Relaxed crystal structures

Cs7(TeO3)2I3 (P-3), relaxed in r2SCAN:
{"group": "P-3", "cell": {"a": 6.673, "c": 16.114}, "sites": [["Cs", "1a", 0, 0, 0], ["Cs", "2c", 0, 0, 0.2462], ["Cs", "2d", "1/3", "2/3", 0.0754], ["Cs", "2d", "1/3", "2/3", 0.574], ["Te", "2d", "1/3", "2/3", 0.83], ["O", "6g", 0.168, 0.3818, 0.8824], ["I", "1b", 0, 0, 0.5], ["I", "2d", "1/3", "2/3", 0.3303]]}

TeO2F2 (R-3c), relaxed in r2SCAN:
{"group": "R-3c", "cell": {"a": 9.832, "c": 13.106}, "sites": [["Te", "18d", 0.5, 0, 0], ["O", "18e", 0.3195, 0, 0.25], ["O", "18e", 0.8191, 0, 0.25], ["F", "36f", 0.3098, 0.496, 0.2527]]}

Cs3(TeO3)I (R3m), relaxed in r2SCAN:
{"group": "R3m", "cell": {"a": 6.452, "c": 22.96}, "sites": [["Cs", "3a", 0, 0, 0], ["Cs", "3a", 0, 0, 0.1848], ["Cs", "3a", 0, 0, 0.4075], ["Te", "3a", 0, 0, 0.7924], ["I", "3a", 0, 0, 0.5795], ["O", "9b", 0.1498, 0.8502, 0.7571]]}
